Relaxed structures from a DFT study of S on Si's site in SiC (P63mc)

They can include metastable forms and reference structures, such as a clean host or a free molecule. Learned potentials proposed many of the starting structures, and made any amorphous part.

A periodic cell (C200SSi199, charge +2), relaxed in HSE06:
400
Lattice="15.3638 0 0 -7.6819 13.3055 0 0 0 20.1123" pbc="T T T"
C 0 0 1.887
C 9.218 0 1.887
C 12.291 0 1.886
C -1.536 2.662 1.886
C 1.538 2.66 1.888
C 4.609 2.661 1.885
C 7.68 2.66 1.888
C 10.754 2.662 1.886
C -3.073 5.323 1.887
C -0.001 5.325 1.888
C 3.073 5.323 1.885
C 6.145 5.323 1.885
C 9.218 5.325 1.888
C -4.607 7.989 1.897
C -1.539 7.989 1.897
C 1.536 7.984 1.885
C 4.609 7.983 1.885
C 7.682 7.984 1.885
C -6.139 10.644 1.897
C -3.073 10.645 1.87
C -0.006 10.644 1.897
C 3.07 10.644 1.888
C 6.148 10.644 1.888
C -4.606 13.301 1.897
C -1.54 13.301 1.897
Si -0.001 1.776 2.512
Si 3.075 1.778 2.509
Si 6.143 1.778 2.509
Si 9.219 1.776 2.512
Si 12.291 1.774 2.513
Si -1.536 4.434 2.512
Si 1.538 4.437 2.511
Si 4.609 4.437 2.511
Si 7.68 4.437 2.511
Si 10.754 4.434 2.512
Si -3.073 7.089 2.509
Si 0.004 7.097 2.509
Si 3.074 7.096 2.511
Si 6.144 7.096 2.511
Si 9.214 7.097 2.509
Si -4.598 9.764 2.475
Si -1.548 9.764 2.475
Si 1.538 9.754 2.509
Si 4.609 9.755 2.511
Si 7.68 9.754 2.509
Si -6.152 12.422 2.509
Si -3.073 12.405 2.475
Si 0.006 12.422 2.509
Si 3.074 12.419 2.512
Si 6.144 12.419 2.512
C 0.001 1.775 4.405
C 3.086 1.755 4.404
C 6.132 1.755 4.404
C 9.217 1.775 4.405
C 12.291 1.774 4.406
C -1.536 4.436 4.405
C 1.537 4.436 4.405
C 4.609 4.432 4.405
C 7.681 4.436 4.405
C 10.754 4.436 4.405
C -3.073 7.092 4.407
C -0.01 7.117 4.404
C 3.07 7.098 4.405
C 6.148 7.098 4.405
C 9.228 7.117 4.404
C -4.529 9.804 4.435
C -1.617 9.804 4.435
C 1.513 9.756 4.404
C 4.609 9.756 4.405
C 7.705 9.756 4.404
C -3.073 12.326 4.435
C -6.15 12.421 4.407
C 0.004 12.421 4.407
C 3.072 12.418 4.405
C 6.146 12.418 4.405
Si 3.038 0.002 5.047
Si 6.18 0.002 5.047
Si 9.232 0.008 5.031
Si 12.291 0.001 5.029
Si 15.35 0.008 5.031
Si -1.538 2.661 5.029
Si 1.534 2.66 5.029
Si 4.609 2.664 5.032
Si 7.684 2.66 5.029
Si 10.756 2.661 5.029
Si -0.003 5.322 5.029
Si 3.073 5.323 5.029
Si 6.144 5.323 5.029
Si 9.221 5.322 5.029
Si 12.291 5.307 5.031
Si -1.552 7.952 5.047
Si 1.538 7.982 5.032
Si 4.609 7.983 5.029
Si 7.68 7.982 5.032
Si 10.77 7.952 5.047
S -3.073 10.645 5.03
Si 3.072 10.647 5.029
Si 6.146 10.647 5.029
Si 0.019 10.674 5.047
Si 9.199 10.674 5.047
C -3.073 10.645 6.817
C -0.001 0.001 6.913
C 3.072 0.003 6.913
C 6.145 0.003 6.913
C 9.219 0.001 6.913
C 12.291 0 6.913
C -1.536 2.662 6.913
C 1.538 2.662 6.912
C 4.609 2.662 6.913
C 7.68 2.662 6.912
C 10.754 2.662 6.913
C -3.073 5.322 6.913
C 0.001 5.324 6.912
C 3.073 5.323 6.913
C 6.145 5.323 6.913
C 9.217 5.324 6.912
C -1.534 7.982 6.913
C 1.537 7.983 6.913
C 4.609 7.983 6.913
C 7.681 7.983 6.913
C 10.752 7.982 6.913
C 0.002 10.643 6.913
C 3.072 10.643 6.912
C 6.146 10.643 6.912
C 9.216 10.643 6.913
Si 1.525 0.896 7.55
Si 4.609 0.899 7.55
Si 7.693 0.896 7.55
Si 10.758 0.889 7.547
Si 13.824 0.889 7.547
Si -0.001 3.548 7.545
Si 9.219 3.548 7.545
Si 12.291 3.544 7.547
Si 3.072 3.552 7.547
Si 6.146 3.552 7.547
Si -1.534 6.196 7.55
Si 1.539 6.207 7.547
Si 4.609 6.21 7.546
Si 7.679 6.207 7.547
Si 10.752 6.196 7.55
Si -3.073 8.831 7.537
Si 0.01 8.865 7.55
Si 3.076 8.869 7.547
Si 6.142 8.869 7.547
Si 9.208 8.865 7.55
Si 1.549 11.537 7.55
Si 4.609 11.533 7.545
Si 7.669 11.537 7.55
Si -4.644 11.552 7.537
Si -1.502 11.552 7.537
C 1.537 0.886 9.434
C 4.609 0.889 9.431
C 7.681 0.886 9.434
C 10.754 0.887 9.435
C 13.827 0.887 9.435
C 0 3.549 9.433
C 3.072 3.549 9.434
C 6.146 3.549 9.434
C 9.218 3.549 9.433
C 12.291 3.548 9.435
C -1.537 6.211 9.434
C 1.536 6.209 9.434
C 4.609 6.21 9.435
C 7.682 6.209 9.434
C 10.755 6.211 9.434
C -3.073 8.882 9.413
C 0.001 8.87 9.431
C 3.073 8.871 9.434
C 6.145 8.871 9.434
C 9.217 8.87 9.431
C -4.599 11.526 9.413
C -1.546 11.526 9.413
C 1.535 11.532 9.434
C 4.609 11.532 9.433
C 7.683 11.532 9.434
Si -0.002 0.001 10.061
Si 3.074 0.004 10.055
Si 6.144 0.004 10.055
Si 9.22 0.001 10.06
Si 12.291 0 10.059
Si -1.536 2.661 10.059
Si 1.536 2.664 10.06
Si 4.609 2.666 10.059
Si 7.682 2.664 10.06
Si 10.754 2.661 10.059
Si -3.073 5.32 10.06
Si 0.002 5.321 10.06
Si 3.073 5.323 10.059
Si 6.145 5.323 10.059
Si 9.216 5.321 10.06
Si -1.533 7.983 10.055
Si 1.54 7.981 10.059
Si 4.609 7.983 10.059
Si 7.678 7.981 10.059
Si 10.751 7.983 10.055
Si -3.073 10.645 10.058
Si 0.002 10.642 10.055
Si 3.075 10.644 10.06
Si 6.143 10.644 10.06
Si 9.216 10.642 10.055
C 0 0 11.942
C 9.218 0 11.942
C 12.291 0 11.942
C -1.536 2.661 11.942
C 1.536 2.661 11.942
C 4.609 2.661 11.941
C 7.682 2.661 11.942
C 10.755 2.661 11.942
C -3.073 5.322 11.942
C -0.001 5.322 11.942
C 3.072 5.322 11.942
C 6.146 5.322 11.942
C 9.219 5.322 11.942
C -4.607 7.985 11.936
C -1.539 7.985 11.936
C 1.536 7.984 11.941
C 4.609 7.984 11.942
C 7.683 7.984 11.941
C -6.143 10.646 11.936
C -3.073 10.645 11.935
C -0.003 10.646 11.936
C 3.072 10.645 11.942
C 6.146 10.645 11.942
C -4.609 13.303 11.936
C -1.537 13.303 11.936
Si -0.001 1.775 12.573
Si 3.072 1.775 12.57
Si 6.146 1.775 12.57
Si 9.219 1.775 12.573
Si 12.291 1.774 12.573
Si -1.536 4.435 12.573
Si 1.536 4.436 12.573
Si 4.609 4.436 12.572
Si 7.682 4.436 12.573
Si 10.755 4.435 12.573
Si -3.073 7.095 12.57
Si 0 7.096 12.57
Si 3.073 7.096 12.572
Si 6.145 7.096 12.572
Si 9.218 7.096 12.57
Si -4.61 9.757 12.57
Si -1.536 9.757 12.57
Si 1.537 9.758 12.57
Si 4.609 9.757 12.573
Si 7.681 9.758 12.57
Si -6.147 12.419 12.57
Si -3.073 12.419 12.57
Si 0.001 12.419 12.57
Si 3.073 12.419 12.573
Si 6.145 12.419 12.573
C 0 1.774 14.463
C 3.073 1.773 14.461
C 6.146 1.773 14.461
C 9.218 1.774 14.463
C 12.291 1.774 14.463
C -1.537 4.436 14.463
C 1.536 4.435 14.463
C 4.609 4.435 14.463
C 7.682 4.435 14.463
C 10.755 4.436 14.463
C -3.073 7.097 14.461
C -0.001 7.097 14.461
C 3.072 7.097 14.463
C 6.146 7.097 14.463
C 9.219 7.097 14.461
C -4.609 9.758 14.46
C -1.537 9.758 14.46
C 1.535 9.758 14.461
C 4.609 9.758 14.463
C 7.683 9.758 14.461
C -6.145 12.419 14.461
C -3.073 12.418 14.46
C 0 12.419 14.461
C 3.072 12.419 14.463
C 6.146 12.419 14.463
Si 0 0 15.084
Si 3.072 0.001 15.081
Si 6.146 0.001 15.081
Si 9.218 0 15.084
Si 12.291 0.001 15.084
Si -1.537 2.661 15.084
Si 1.536 2.661 15.083
Si 4.609 2.661 15.082
Si 7.682 2.661 15.083
Si 10.755 2.661 15.084
Si -3.073 5.322 15.084
Si -0.001 5.322 15.083
Si 3.073 5.322 15.083
Si 6.146 5.322 15.083
Si 9.219 5.322 15.083
Si -4.609 7.983 15.081
Si -1.536 7.983 15.081
Si 1.536 7.984 15.082
Si 4.609 7.984 15.083
Si 7.682 7.984 15.082
Si -6.146 10.645 15.081
Si -3.073 10.645 15.08
Si 0 10.645 15.081
Si 3.073 10.645 15.083
Si 6.146 10.645 15.083
C 0.001 0 16.972
C 3.073 0.001 16.969
C 6.145 0.001 16.969
C 9.217 0 16.972
C 12.291 0 16.971
C -1.536 2.662 16.971
C 1.537 2.661 16.971
C 4.609 2.661 16.97
C 7.682 2.661 16.971
C 10.754 2.662 16.971
C -3.073 5.323 16.972
C 0 5.323 16.971
C 3.073 5.323 16.97
C 6.145 5.323 16.97
C 9.218 5.323 16.971
C -4.61 7.984 16.969
C -1.536 7.984 16.969
C 1.536 7.984 16.97
C 4.609 7.984 16.97
C 7.682 7.984 16.97
C -6.146 10.644 16.969
C -3.073 10.645 16.969
C 0 10.644 16.969
C 3.072 10.645 16.971
C 6.146 10.645 16.971
Si 1.536 0.888 17.597
Si 4.609 0.888 17.594
Si 7.682 0.888 17.597
Si 10.755 0.887 17.597
Si 13.827 0.887 17.597
Si 0 3.549 17.597
Si 3.073 3.549 17.596
Si 6.145 3.549 17.596
Si 9.218 3.549 17.597
Si 12.291 3.548 17.597
Si -1.536 6.21 17.597
Si 1.537 6.209 17.596
Si 4.609 6.21 17.596
Si 7.681 6.209 17.596
Si 10.754 6.21 17.597
Si -3.073 8.869 17.591
Si 0 8.87 17.594
Si 3.073 8.87 17.596
Si 6.145 8.87 17.596
Si 9.218 8.87 17.594
Si -4.611 11.533 17.591
Si -1.535 11.533 17.591
Si 1.537 11.531 17.597
Si 4.609 11.532 17.597
Si 7.682 11.531 17.597
C 1.538 0.887 19.495
C 4.609 0.887 19.492
C 7.68 0.887 19.495
C 10.754 0.887 19.492
C 13.828 0.887 19.492
C 0 3.549 19.492
C 3.073 3.548 19.491
C 6.145 3.548 19.491
C 9.218 3.549 19.492
C 12.291 3.549 19.492
C -1.536 6.211 19.495
C 1.536 6.21 19.491
C 4.609 6.21 19.49
C 7.682 6.21 19.491
C 10.754 6.211 19.495
C -3.073 8.869 19.489
C -0.001 8.871 19.492
C 3.073 8.871 19.491
C 6.145 8.871 19.491
C 9.219 8.871 19.492
C -4.61 11.532 19.489
C -1.536 11.532 19.489
C 1.535 11.531 19.495
C 4.609 11.531 19.492
C 7.683 11.531 19.495
Si -0.001 0.001 20.108
Si 3.074 0.001 20.104
Si 6.144 0.001 20.104
Si 9.219 0.001 20.108
Si 12.291 0 20.109
Si -1.536 2.661 20.109
Si 1.537 2.663 20.109
Si 4.609 2.664 20.106
Si 7.681 2.663 20.109
Si 10.754 2.661 20.109
Si -3.073 5.321 20.108
Si 0.002 5.323 20.109
Si 3.073 5.323 20.108
Si 6.145 5.323 20.108
Si 9.216 5.323 20.109
Si -4.61 7.984 20.104
Si -1.535 7.984 20.104
Si 1.539 7.982 20.106
Si 4.609 7.983 20.108
Si 7.679 7.982 20.106
Si -6.146 10.643 20.104
Si -3.073 10.645 20.081
Si 0 10.643 20.104
Si 3.074 10.643 20.109
Si 6.145 10.643 20.109

A periodic cell (C200SSi199, charge +1, net moment 1 μB), relaxed in HSE06:
400
Lattice="15.3638 0 0 -7.6819 13.3055 0 0 0 20.1123" pbc="T T T"
Si 0.001 0 -0.002
Si 7.682 2.66 -0.001
Si 9.219 5.322 -0.001
Si -4.605 7.985 -0.001
Si -6.141 10.643 0
Si -4.606 13.303 0
Si -1.536 13.301 -0.001
C 0 0 1.886
C 12.293 0 1.884
C -1.536 2.66 1.884
C 1.539 2.655 1.885
C 4.61 2.657 1.887
C 7.681 2.658 1.888
C 10.755 2.661 1.885
C -3.07 5.321 1.885
C 0.006 5.313 1.881
C 3.077 5.318 1.885
C 6.148 5.321 1.886
C 9.221 5.325 1.888
C -4.603 7.991 1.9
C -1.527 7.963 1.862
C 1.543 7.979 1.883
C 4.615 7.982 1.885
C 7.686 7.984 1.887
C -6.136 10.644 1.899
C -3.049 10.631 1.905
C 0.023 10.647 1.862
C 3.084 10.644 1.881
C 6.153 10.645 1.885
C -4.604 13.297 1.899
C -1.54 13.297 1.9
C 1.539 13.304 1.885
Si -0.001 1.775 2.513
Si 3.074 1.774 2.513
Si 6.144 1.771 2.512
Si 9.22 1.772 2.512
Si 12.291 1.774 2.512
Si -1.532 4.433 2.511
Si 1.541 4.43 2.511
Si 4.612 4.434 2.513
Si 7.683 4.435 2.513
Si 10.757 4.435 2.512
Si -3.061 7.094 2.507
Si 0.011 7.085 2.508
Si 3.079 7.093 2.512
Si 6.149 7.095 2.513
Si 9.22 7.099 2.512
Si -1.485 9.728 2.483
Si -4.592 9.767 2.5
Si 1.552 9.754 2.508
Si 4.617 9.756 2.511
Si 7.683 9.757 2.513
Si -6.152 12.422 2.516
Si -3.072 12.4 2.5
Si 0.008 12.41 2.507
Si 3.077 12.416 2.511
Si 6.144 12.419 2.513
C -1.312 9.628 4.314
C -0.005 1.779 4.407
C 3.071 1.774 4.408
C 6.133 1.752 4.406
C 9.216 1.772 4.405
C 12.288 1.776 4.406
C -1.535 4.435 4.405
C 1.546 4.424 4.404
C 4.615 4.429 4.406
C 7.684 4.434 4.406
C 10.756 4.438 4.405
C -3.062 7.102 4.403
C 0.029 7.06 4.401
C 3.086 7.089 4.404
C 6.154 7.094 4.406
C 9.231 7.119 4.406
C 1.583 9.751 4.401
C 4.624 9.755 4.404
C 7.681 9.759 4.408
C -6.165 12.43 4.413
C 0 12.406 4.403
C 3.074 12.417 4.405
C 6.14 12.42 4.407
C -4.618 9.817 4.45
C -3.129 12.396 4.45
Si 9.222 -0.001 5.026
Si 12.286 0.004 5.028
Si 15.342 0.013 5.033
Si 1.531 2.663 5.03
Si 4.607 2.66 5.032
Si 7.681 2.656 5.027
Si 10.753 2.662 5.027
Si 13.822 2.664 5.028
Si -3.07 5.319 5.026
Si 0.012 5.303 5.027
Si 3.078 5.318 5.027
Si 6.148 5.321 5.028
Si 9.223 5.326 5.027
Si -1.497 7.944 5.017
Si -4.589 7.971 5.042
Si 1.551 7.975 5.021
Si 4.616 7.981 5.027
Si 7.682 7.986 5.032
Si 0.054 10.63 5.017
Si 3.096 10.644 5.027
Si 6.142 10.648 5.03
Si -1.515 13.294 5.042
Si 3.019 0.029 5.053
S -3.208 10.723 5.086
Si 9.166 10.677 5.053
C 3.055 0.014 6.925
C 6.139 0.002 6.913
C 9.214 0.001 6.911
C 12.285 0.003 6.914
C 15.353 0.006 6.919
C 1.53 2.666 6.916
C 4.606 2.662 6.915
C 7.677 2.661 6.912
C 10.75 2.664 6.913
C 13.822 2.665 6.914
C -3.075 5.326 6.911
C -0.001 5.322 6.913
C 3.072 5.322 6.913
C 6.144 5.323 6.914
C 9.216 5.326 6.912
C -1.535 7.986 6.902
C 1.537 7.983 6.908
C 4.609 7.984 6.913
C 7.679 7.986 6.915
C 10.75 7.988 6.913
C -0.002 10.642 6.902
C 3.072 10.645 6.913
C 6.138 10.647 6.916
C -3.13 10.677 6.881
C 9.197 10.653 6.925
Si 4.6 0.896 7.549
Si 7.685 0.892 7.545
Si 10.751 0.89 7.544
Si 13.816 0.894 7.548
Si 9.215 3.55 7.542
Si -0.006 3.552 7.547
Si 3.068 3.552 7.546
Si 6.143 3.551 7.545
Si 12.287 3.55 7.544
Si -1.537 6.207 7.542
Si 1.536 6.209 7.542
Si 4.608 6.21 7.544
Si 7.678 6.21 7.545
Si 10.752 6.205 7.545
Si -3.074 8.848 7.528
Si 0.004 8.868 7.538
Si 3.073 8.871 7.542
Si 6.14 8.873 7.546
Si 9.206 8.873 7.549
Si -1.518 11.544 7.528
Si 1.538 11.533 7.542
Si 4.603 11.535 7.547
Si 1.516 0.902 7.556
Si 7.659 11.541 7.556
Si -4.665 11.564 7.567
C 1.528 0.892 9.441
C 4.603 0.889 9.435
C 7.677 0.887 9.433
C 10.75 0.889 9.434
C 13.821 0.891 9.437
C 3.069 3.55 9.436
C 6.142 3.55 9.435
C -0.005 3.551 9.436
C 9.214 3.551 9.433
C 12.287 3.552 9.434
C -1.54 6.214 9.431
C 1.534 6.211 9.433
C 4.607 6.211 9.434
C 7.679 6.212 9.435
C 10.752 6.214 9.433
C -3.076 8.885 9.413
C -0.001 8.871 9.427
C 3.071 8.872 9.433
C 6.142 8.873 9.436
C 9.214 8.875 9.435
C -4.619 11.537 9.44
C -1.551 11.527 9.413
C 1.531 11.533 9.431
C 4.604 11.534 9.436
C 7.674 11.536 9.441
Si -1.536 7.987 10.05
Si -0.003 10.643 10.05
Si 3.065 0.01 10.064
Si 6.139 0.003 10.052
Si 9.215 0.001 10.057
Si 12.286 0.003 10.059
Si 15.355 0.005 10.064
Si 1.531 2.667 10.062
Si 4.605 2.666 10.059
Si 7.678 2.664 10.057
Si 10.751 2.663 10.057
Si 13.823 2.665 10.059
Si -3.075 5.324 10.057
Si -0.002 5.325 10.057
Si 3.07 5.325 10.057
Si 6.142 5.324 10.058
Si 9.215 5.324 10.057
Si 1.536 7.984 10.055
Si 4.606 7.984 10.057
Si 7.676 7.984 10.059
Si 10.75 7.988 10.052
Si -3.081 10.649 10.057
Si 3.069 10.645 10.057
Si 6.138 10.646 10.062
Si 9.206 10.646 10.064
C 3.069 0.002 11.945
C 9.215 0.001 11.94
C 12.288 0.002 11.943
C 15.36 0.002 11.946
C 1.533 2.664 11.945
C 4.607 2.662 11.942
C 7.68 2.662 11.941
C 10.752 2.663 11.941
C 13.824 2.663 11.943
C -3.075 5.324 11.94
C -0.003 5.325 11.941
C 3.071 5.324 11.942
C 6.144 5.323 11.942
C 9.217 5.324 11.941
C -4.609 7.987 11.936
C -1.541 7.987 11.934
C 1.534 7.985 11.939
C 4.607 7.985 11.942
C 7.68 7.985 11.942
C -3.076 10.647 11.937
C -0.005 10.647 11.934
C 3.07 10.646 11.941
C 6.142 10.646 11.945
C 9.214 10.647 11.945
C -1.54 13.304 11.936
Si -0.003 1.777 12.574
Si 3.07 1.777 12.574
Si 6.144 1.775 12.57
Si 9.216 1.775 12.571
Si 12.288 1.776 12.572
Si -1.539 4.437 12.571
Si 1.534 4.438 12.572
Si 4.607 4.437 12.572
Si 7.68 4.436 12.572
Si 10.753 4.436 12.571
Si -3.075 7.098 12.569
Si -0.003 7.098 12.568
Si 3.071 7.097 12.571
Si 6.143 7.097 12.572
Si 9.217 7.098 12.57
Si -4.612 9.759 12.571
Si -1.539 9.759 12.568
Si 1.533 9.759 12.568
Si 4.606 9.758 12.572
Si 7.678 9.758 12.574
Si -6.15 12.421 12.575
Si -3.076 12.421 12.571
Si -0.002 12.42 12.569
Si 3.07 12.42 12.571
Si 6.142 12.42 12.574
C -0.001 1.775 14.465
C 3.072 1.774 14.465
C 6.145 1.773 14.461
C 9.217 1.775 14.462
C 12.29 1.775 14.463
C -1.538 4.436 14.462
C 1.536 4.436 14.462
C 4.609 4.435 14.463
C 7.682 4.435 14.463
C 10.754 4.436 14.462
C -3.074 7.097 14.46
C -0.002 7.097 14.459
C 3.072 7.097 14.461
C 6.146 7.097 14.463
C 9.219 7.097 14.461
C -4.61 9.758 14.462
C -1.538 9.758 14.459
C 1.535 9.758 14.459
C 4.609 9.758 14.462
C 7.682 9.758 14.465
C -6.146 12.419 14.465
C -3.074 12.419 14.462
C -0.001 12.419 14.46
C 3.071 12.419 14.462
C 6.144 12.419 14.465
Si -0.001 0.001 15.086
Si 3.072 0 15.085
Si 6.145 0 15.083
Si 9.217 0.001 15.082
Si 12.29 0.001 15.084
Si -1.538 2.662 15.084
Si 1.536 2.662 15.085
Si 4.609 2.661 15.084
Si 7.682 2.661 15.084
Si 10.754 2.662 15.083
Si -3.074 5.323 15.082
Si 0 5.323 15.081
Si 3.073 5.323 15.083
Si 6.146 5.322 15.084
Si 9.218 5.323 15.084
Si -4.609 7.984 15.083
Si -1.537 7.984 15.081
Si 1.536 7.984 15.08
Si 4.609 7.983 15.083
Si 7.682 7.984 15.084
Si -6.146 10.645 15.085
Si -3.073 10.645 15.083
Si 0 10.645 15.081
Si 3.072 10.645 15.081
Si 6.145 10.645 15.085
C 0.001 -0.001 16.972
C 6.146 -0.001 16.971
C 9.218 0.001 16.968
C 12.291 0 16.97
C -1.536 2.661 16.97
C 1.538 2.659 16.971
C 4.61 2.66 16.971
C 7.682 2.66 16.971
C 10.754 2.661 16.97
C -3.073 5.322 16.968
C 0.002 5.321 16.967
C 3.074 5.321 16.969
C 6.147 5.322 16.97
C 9.219 5.323 16.971
C -4.608 7.983 16.971
C -1.535 7.982 16.968
C 1.539 7.982 16.966
C 4.611 7.983 16.969
C 7.684 7.983 16.971
C -6.143 10.644 16.973
C -3.071 10.643 16.97
C 0.002 10.644 16.968
C 3.075 10.644 16.967
C 6.148 10.644 16.971
C -4.607 13.304 16.973
Si 1.538 0.886 17.599
Si 4.611 0.886 17.599
Si 7.682 0.886 17.599
Si 10.755 0.887 17.597
Si 13.828 0.887 17.598
Si 0.001 3.547 17.596
Si 3.074 3.547 17.598
Si 6.146 3.548 17.598
Si 9.219 3.548 17.598
Si 12.291 3.548 17.597
Si -1.535 6.205 17.592
Si 1.538 6.208 17.595
Si 4.61 6.209 17.597
Si 7.683 6.209 17.598
Si 10.756 6.21 17.599
Si -3.071 8.869 17.596
Si 0.003 8.869 17.593
Si 3.075 8.87 17.595
Si 6.147 8.87 17.598
Si 9.22 8.87 17.599
Si -4.606 11.53 17.6
Si -1.534 11.53 17.596
Si 1.541 11.532 17.592
Si 4.611 11.531 17.596
Si 7.684 11.531 17.599
C 1.541 0.883 19.494
C 4.611 0.884 19.495
C 7.682 0.884 19.495
C 10.756 0.887 19.49
C 13.83 0.886 19.49
C 0.003 3.544 19.488
C 3.075 3.546 19.491
C 6.147 3.547 19.492
C 9.219 3.548 19.492
C 12.292 3.547 19.49
C -1.533 6.201 19.482
C 1.539 6.207 19.488
C 4.611 6.208 19.49
C 7.684 6.209 19.492
C 10.757 6.211 19.495
C -3.068 8.867 19.491
C 0.005 8.868 19.484
C 3.077 8.869 19.488
C 6.149 8.87 19.491
C 9.222 8.87 19.495
C -4.601 11.527 19.499
C -1.531 11.529 19.491
C 1.545 11.533 19.482
C 4.614 11.531 19.489
C 7.688 11.53 19.494
Si 12.293 0 20.109
Si -1.535 2.66 20.109
Si 1.539 2.659 20.109
Si 4.611 2.661 20.11
Si 10.756 2.661 20.11
Si -3.069 5.32 20.108
Si 0.004 5.317 20.106
Si 3.075 5.32 20.109
Si 6.147 5.322 20.11
Si -1.529 7.972 20.097
Si 1.541 7.981 20.107
Si 4.612 7.982 20.109
Si 7.683 7.983 20.11
Si -3.062 10.638 20.109
Si 0.014 10.644 20.097
Si 3.079 10.644 20.106
Si 6.149 10.644 20.109
Si 1.54 13.304 20.109
